Relaxed point defects in SnGe2Si (I-42d)

Each is one defect in a periodic cell, named by the atoms that it adds and removes. Nearby atoms may have rearranged, and its site needn't be the most stable one. Unless it was free, the lattice is the bulk crystal's, which may come from another functional.

One interstitial Co atom (CoGe24Si12Sn12, charge +1, atomic moments summing to 1.8 μB), loosely relaxed in r2SCAN:
49
Lattice="2.9184 -8.7551 -5.7875 2.9184 8.7551 -5.7875 8.7551 -2.9184 5.7875" pbc="T T T"
Sn 5.869 -2.879 -8.658
Ge 4.409 -4.532 -7.216
Ge 7.346 -1.259 -7.215
Ge 4.433 1.243 -7.248
Sn 2.953 -8.71 -5.785
Si 5.855 -5.817 -5.78
Sn 2.925 -2.908 -5.761
Sn 8.803 -2.92 -5.772
Si 5.871 -0.011 -5.776
Sn 8.758 2.914 -5.768
Sn 3.074 2.903 -5.749
Ge 4.596 -7.271 -4.327
Ge 7.108 -4.346 -4.345
Ge 12.988 -4.327 -4.317
Ge 4.573 -1.44 -4.337
Ge 10.437 -1.441 -4.333
Ge 7.112 1.454 -4.32
Ge 4.63 4.438 -4.297
Si 5.855 -8.741 -2.892
Sn 2.949 -5.82 -2.885
Si 5.829 -2.909 -2.898
Si 11.69 -2.897 -2.889
Sn 2.939 0.038 -2.881
Sn 8.758 -0.015 -2.884
Si 5.88 2.93 -2.879
Sn 8.718 -5.776 -2.828
Ge 10.238 -9.992 -1.461
Ge 10.241 1.633 -1.456
Ge 7.295 -7.485 -1.422
Ge 4.398 -4.178 -1.43
Ge 10.253 -4.176 -1.435
Ge 7.287 -1.664 -1.447
Ge 1.476 -1.62 -1.429
Ge 4.389 1.689 -1.446
Ge 7.353 4.177 -1.431
Si 8.774 -8.739 0
Si 8.735 -2.956 -0.024
Si 2.949 -2.896 -0.005
Sn 5.799 -0.033 -0.021
Si 8.802 2.943 0.066
Co 9.452 0.769 0.729
Ge 9.995 -1.5 1.421
Ge 10.039 -7.299 1.469
Ge 7.489 -4.392 1.464
Ge 4.185 -1.465 1.472
Ge 7.345 1.492 1.453
Si 8.794 -5.823 2.911
Sn 5.867 -2.905 2.896
Si 8.797 0.058 2.901

One interstitial Co atom (CoGe24Si12Sn12, charge -1, atomic moments summing to 1.5 μB), loosely relaxed in r2SCAN:
49
Lattice="2.9184 -8.7551 -5.7875 2.9184 8.7551 -5.7875 8.7551 -2.9184 5.7875" pbc="T T T"
Sn 5.835 -2.94 -8.71
Ge 4.43 1.202 -7.279
Ge 4.379 -4.579 -7.242
Ge 7.313 -1.294 -7.248
Si 5.84 -5.838 -5.802
Sn 2.939 -2.929 -5.8
Sn 8.76 -2.942 -5.805
Si 5.863 -0.036 -5.817
Si 11.659 -0.014 -5.798
Sn 3.057 2.874 -5.824
Sn 8.748 2.905 -5.767
Ge 4.584 -7.303 -4.352
Ge 7.074 -4.361 -4.338
Ge 12.948 -4.38 -4.349
Ge 4.581 -1.459 -4.344
Ge 10.403 -1.48 -4.34
Ge 7.087 1.437 -4.339
Ge 4.617 4.378 -4.336
Si 5.841 -8.768 -2.911
Sn 2.942 -5.842 -2.913
Sn 8.676 -5.793 -2.852
Si 5.835 -2.905 -2.91
Si 11.68 -2.944 -2.919
Sn 2.944 0.005 -2.908
Sn 8.77 -0.01 -2.914
Si 5.84 2.905 -2.914
Ge 10.225 -10.002 -1.46
Ge 10.251 1.648 -1.479
Ge 7.295 4.162 -1.458
Ge 7.265 -7.504 -1.421
Ge 4.394 -4.187 -1.446
Ge 10.217 -4.186 -1.44
Ge 1.474 -1.656 -1.447
Ge 7.293 -1.643 -1.444
Ge 4.382 1.661 -1.445
Si 2.93 -2.923 -0.018
Si 8.747 -2.927 -0.028
Sn 5.802 -0.002 -0.005
Si 8.745 2.932 0.001
Co 9.505 0.819 0.694
Ge 10.032 -7.311 1.438
Ge 7.498 -4.384 1.447
Ge 4.186 -1.478 1.447
Ge 10.007 -1.503 1.461
Ge 7.358 1.518 1.483
Si 8.756 0.047 2.837
Si 8.787 -5.845 2.872
Sn 5.85 -2.923 2.891
Sn 8.763 -2.916 5.765

One interstitial Co atom (CoGe24Si12Sn12, charge -3), loosely relaxed in r2SCAN:
49
Lattice="2.9184 -8.7551 -5.7875 2.9184 8.7551 -5.7875 8.7551 -2.9184 5.7875" pbc="T T T"
Sn 5.999 -2.965 -8.714
Sn 5.808 2.84 -8.644
Ge 4.365 -4.572 -7.271
Ge 7.29 -1.235 -7.221
Ge 4.167 1.476 -7.02
Si 5.837 -5.829 -5.861
Si 5.764 0.048 -5.863
Sn 2.972 -2.958 -5.796
Sn 8.8 -2.918 -5.847
Sn 8.735 2.881 -5.776
Sn 2.906 8.683 -5.75
Ge 4.585 -7.294 -4.37
Ge 7.109 -4.363 -4.404
Ge 4.593 -1.454 -4.365
Ge 10.468 -1.514 -4.364
Ge 7.078 1.402 -4.35
Ge 4.766 4.338 -4.346
Ge 12.896 -4.41 -4.237
Si 5.875 -2.921 -2.969
Sn 8.8 -0.04 -2.996
Si 5.851 -8.768 -2.928
Sn 8.693 -5.852 -2.934
Sn 2.928 -0.049 -2.906
Si 5.932 2.878 -2.892
Si 11.735 -2.861 -2.839
Ge 10.21 1.674 -1.612
Ge 10.295 -10.001 -1.468
Ge 10.255 -4.256 -1.51
Ge 4.431 -4.212 -1.523
Ge 7.352 -1.685 -1.506
Ge 4.402 1.636 -1.473
Ge 7.286 -7.514 -1.434
Ge 1.468 -1.709 -1.441
Ge 7.373 4.124 -1.385
Si 3.009 -2.957 -0.058
Si 8.767 -3.025 -0.101
Sn 5.888 -0.029 -0.051
Si 8.784 -8.782 -0.031
Si 8.887 2.834 0.012
Sn 11.241 0.486 0.468
Ge 10.073 -7.331 1.418
Ge 7.497 -4.399 1.406
Ge 9.992 -1.615 1.414
Ge 4.234 -1.483 1.431
Ge 7.41 1.487 1.423
Co 9.698 1.913 1.948
Si 8.796 -5.864 2.795
Si 8.801 -0.012 2.761
Sn 5.881 -2.935 2.916

One interstitial Co atom (CoGe24Si12Sn12, charge -2, atomic moments summing to 0.5 μB), loosely relaxed in r2SCAN:
49
Lattice="2.9184 -8.7551 -5.7875 2.9184 8.7551 -5.7875 8.7551 -2.9184 5.7875" pbc="T T T"
Sn 6.01 -2.942 -8.675
Sn 5.807 2.845 -8.64
Ge 4.385 -4.593 -7.282
Ge 7.292 -1.198 -7.208
Ge 4.167 1.466 -7.034
Si 5.848 -5.846 -5.855
Sn 2.97 -2.951 -5.82
Sn 8.775 -2.897 -5.819
Si 5.762 0.065 -5.839
Sn 8.746 2.887 -5.788
Sn 2.929 8.702 -5.768
Ge 4.587 -7.294 -4.359
Ge 7.117 -4.388 -4.396
Ge 4.602 -1.472 -4.375
Ge 10.471 -1.509 -4.357
Ge 12.942 -4.411 -4.275
Ge 7.104 1.406 -4.343
Ge 4.733 4.354 -4.335
Si 5.872 -2.943 -2.964
Sn 8.808 -0.04 -2.964
Si 5.859 -8.762 -2.927
Sn 8.737 -5.863 -2.943
Sn 2.936 -0.057 -2.918
Si 5.923 2.883 -2.892
Si 11.745 -2.886 -2.848
Ge 10.194 1.704 -1.589
Ge 10.27 -10.011 -1.457
Ge 4.418 -4.212 -1.51
Ge 10.253 -4.245 -1.511
Ge 7.342 -1.693 -1.512
Ge 4.397 1.626 -1.488
Ge 7.301 -7.503 -1.449
Ge 1.474 -1.697 -1.448
Ge 7.336 4.163 -1.392
Si 8.76 -3.015 -0.092
Si 2.992 -2.949 -0.051
Sn 5.866 -0.052 -0.072
Si 8.779 -8.775 -0.026
Si 8.848 2.878 0.002
Sn 11.275 0.431 0.414
Ge 10.082 -7.331 1.415
Ge 7.499 -4.402 1.412
Ge 9.985 -1.613 1.428
Ge 4.227 -1.487 1.435
Ge 7.422 1.438 1.38
Co 9.673 1.916 1.964
Si 8.805 -5.857 2.807
Si 8.781 -0.043 2.787
Sn 5.876 -2.938 2.91

One interstitial Co atom (CoGe24Si12Sn12, atomic moments summing to 1.1 μB), loosely relaxed in r2SCAN:
49
Lattice="2.9184 -8.7551 -5.7875 2.9184 8.7551 -5.7875 8.7551 -2.9184 5.7875" pbc="T T T"
Sn 5.867 -2.901 -8.667
Ge 4.431 1.236 -7.253
Ge 4.396 -4.561 -7.225
Ge 7.34 -1.254 -7.222
Sn 2.946 -8.72 -5.782
Si 5.858 -5.816 -5.79
Sn 2.943 -2.914 -5.776
Sn 8.783 -2.914 -5.777
Si 5.875 -0.005 -5.789
Sn 3.067 2.896 -5.788
Sn 8.761 2.924 -5.765
Ge 4.603 -7.272 -4.332
Ge 7.108 -4.358 -4.329
Ge 12.971 -4.356 -4.327
Ge 4.592 -1.444 -4.334
Ge 10.426 -1.446 -4.323
Ge 7.116 1.456 -4.319
Ge 4.623 4.407 -4.312
Si 5.863 -8.738 -2.9
Sn 2.95 -5.826 -2.89
Si 5.845 -2.906 -2.894
Si 11.695 -2.913 -2.9
Sn 2.96 0.021 -2.882
Sn 8.773 0.001 -2.88
Si 5.866 2.926 -2.891
Sn 8.732 -5.774 -2.831
Ge 10.218 -10.007 -1.439
Ge 7.297 -7.474 -1.422
Ge 4.397 -4.176 -1.429
Ge 10.247 -4.163 -1.419
Ge 1.48 -1.627 -1.428
Ge 7.293 -1.642 -1.427
Ge 4.394 1.68 -1.44
Ge 10.256 1.658 -1.44
Ge 7.31 4.191 -1.444
Si 8.763 -8.742 0.003
Si 2.939 -2.905 -0.004
Si 8.755 -2.922 -0.003
Sn 5.805 0.001 0.005
Si 8.754 2.97 0.021
Co 9.47 0.789 0.734
Ge 10.043 -7.296 1.465
Ge 7.504 -4.381 1.464
Ge 4.19 -1.465 1.466
Ge 10.023 -1.513 1.484
Ge 7.361 1.519 1.482
Si 8.799 -5.824 2.902
Sn 5.857 -2.912 2.894
Si 8.762 0.034 2.887

One interstitial Co atom (CoGe24Si12Sn12, charge +2, atomic moments summing to 2.5 μB), loosely relaxed in r2SCAN:
49
Lattice="2.9184 -8.7551 -5.7875 2.9184 8.7551 -5.7875 8.7551 -2.9184 5.7875" pbc="T T T"
Sn 5.862 -2.892 -8.658
Ge 4.447 1.229 -7.27
Ge 4.402 -4.536 -7.207
Ge 7.336 -1.264 -7.228
Sn 2.955 -8.722 -5.778
Si 5.854 -5.82 -5.775
Sn 2.927 -2.904 -5.755
Sn 8.788 -2.914 -5.769
Si 5.871 -0.014 -5.775
Sn 3.092 2.906 -5.786
Sn 8.764 2.916 -5.769
Ge 4.595 -7.275 -4.33
Ge 7.104 -4.34 -4.345
Ge 12.979 -4.338 -4.323
Ge 4.583 -1.446 -4.337
Ge 10.439 -1.449 -4.347
Ge 7.117 1.458 -4.331
Ge 4.63 4.431 -4.305
Si 5.852 -8.744 -2.893
Sn 2.953 -5.814 -2.89
Si 5.835 -2.904 -2.884
Si 11.683 -2.901 -2.893
Sn 2.96 0.028 -2.87
Sn 8.76 -0.019 -2.905
Si 5.871 2.917 -2.886
Sn 8.704 -5.758 -2.811
Ge 10.231 1.641 -1.482
Ge 10.218 -10.023 -1.448
Ge 7.293 -7.491 -1.428
Ge 4.401 -4.18 -1.431
Ge 10.255 -4.168 -1.426
Ge 7.301 -1.652 -1.445
Ge 1.48 -1.621 -1.431
Ge 4.39 1.689 -1.44
Ge 7.32 4.187 -1.449
Si 8.772 -8.734 0.001
Si 2.952 -2.895 -0.006
Si 8.742 -2.938 -0.009
Sn 5.802 -0.029 -0.016
Si 8.783 2.969 0.035
Co 9.493 0.818 0.765
Ge 10.012 -1.495 1.446
Ge 10.039 -7.299 1.465
Ge 7.495 -4.393 1.46
Ge 4.188 -1.465 1.473
Ge 7.336 1.489 1.483
Si 8.802 -5.817 2.909
Sn 5.861 -2.918 2.891
Si 8.776 0.035 2.938
